Relaxed surfaces of Li2ZnSnSe4 (I-42m)

Miller indices refer to the conventional cell with roughly a = 5.8 Å, c = 11.6 Å. A slab's termination, or an adsorbate's site, needn't be the most stable one. Unless it was free, the lattice is the bulk crystal's, which may come from another functional.

A (001) slab (6 Li, 12 Se, 3 Sn and 3 Zn atoms), relaxed in r2SCAN+rVV10:
24
Lattice="5.6692 0 0 0 5.6692 0 0 0 32.2617" pbc="T T F"
Li 0 2.835 7.759
Se 4.133 1.255 8.62
Se 1.536 4.414 8.62
Zn 0 0 10.114
Sn 2.835 2.835 10.147
Se 1.359 1.392 11.637
Se 4.31 4.277 11.637
Li 2.835 0 13.115
Li 0 2.835 13.153
Se 4.212 1.449 14.632
Se 1.457 4.22 14.632
Sn 0 0 16.131
Zn 2.835 2.835 16.131
Se 1.457 1.449 17.63
Se 4.212 4.22 17.63
Li 2.835 0 19.147
Li 0 2.835 19.109
Se 4.31 1.392 20.625
Se 1.359 4.277 20.625
Zn 0 0 22.148
Sn 2.835 2.835 22.115
Se 1.536 1.255 23.641
Se 4.133 4.414 23.641
Li 0 2.835 24.503

A (001) slab (6 Li, 12 Se, 3 Sn and 3 Zn atoms), relaxed in r2SCAN+rVV10 with the first 12 atoms held:
24
Lattice="5.6692 0 0 0 5.6692 0 0 0 30.7643" pbc="T T F"
Se 1.454 1.454 11.636
Se 4.216 4.216 11.636
Li 2.835 0 13.134
Li 0 2.835 13.134
Se 4.288 1.381 14.631
Se 1.381 4.288 14.631
Zn 0 0 16.131
Sn 2.835 2.835 16.131
Se 1.381 1.381 17.63
Se 4.288 4.288 17.63
Li 2.835 0 19.128
Li 0 2.835 19.128
Li 2.835 0 7.352
Li 0 2.835 7.352
Se 4.11 1.559 8.504
Se 1.559 4.11 8.504
Sn 0 0 10.077
Zn 2.835 2.835 10.224
Se 4.218 1.451 20.58
Se 1.451 4.218 20.58
Sn 0 0 22.112
Zn 2.835 2.835 22.114
Se 1.454 1.454 23.607
Se 4.215 4.215 23.607

A (103) slab (8 Li, 16 Se, 4 Sn and 4 Zn atoms), relaxed in r2SCAN+rVV10 with the first 12 atoms held:
32
Lattice="5.6692 0 0 -2.8346 10.4039 0 0 0 26.9163" pbc="T T F"
Se 1.381 6.642 11.183
Li 2.835 8.633 11.611
Se 4.288 0.28 11.997
Zn 0 2.273 12.427
Se 4.288 4.265 12.857
Li 0 6.316 13.244
Se -1.454 8.308 13.672
Sn 0 10.36 14.061
Se 1.381 2.008 14.449
Li 2.835 3.999 14.877
Se 1.454 6.05 15.264
Zn 2.835 8.043 15.694
Se 1.266 7.171 7.094
Se 4.295 0.9 7.716
Sn 2.409 9.088 8.075
Li -0.103 2.899 8.515
Se 4.129 4.94 8.612
Zn -0.028 6.755 9.141
Se -1.302 8.893 9.628
Li 2.905 0.653 9.873
Se 1.4 2.558 10.424
Sn 2.869 4.611 10.772
Se 1.509 10.053 16.091
Li 0.156 1.635 16.718
Se 4.193 3.638 16.944
Sn -0.048 5.714 17.29
Se -1.414 7.834 17.715
Li -0.085 10.01 17.964
Zn 2.343 3.281 18.508
Se 1.325 1.273 18.868
Se 1.176 5.238 19.464
Li 2.916 6.893 19.482
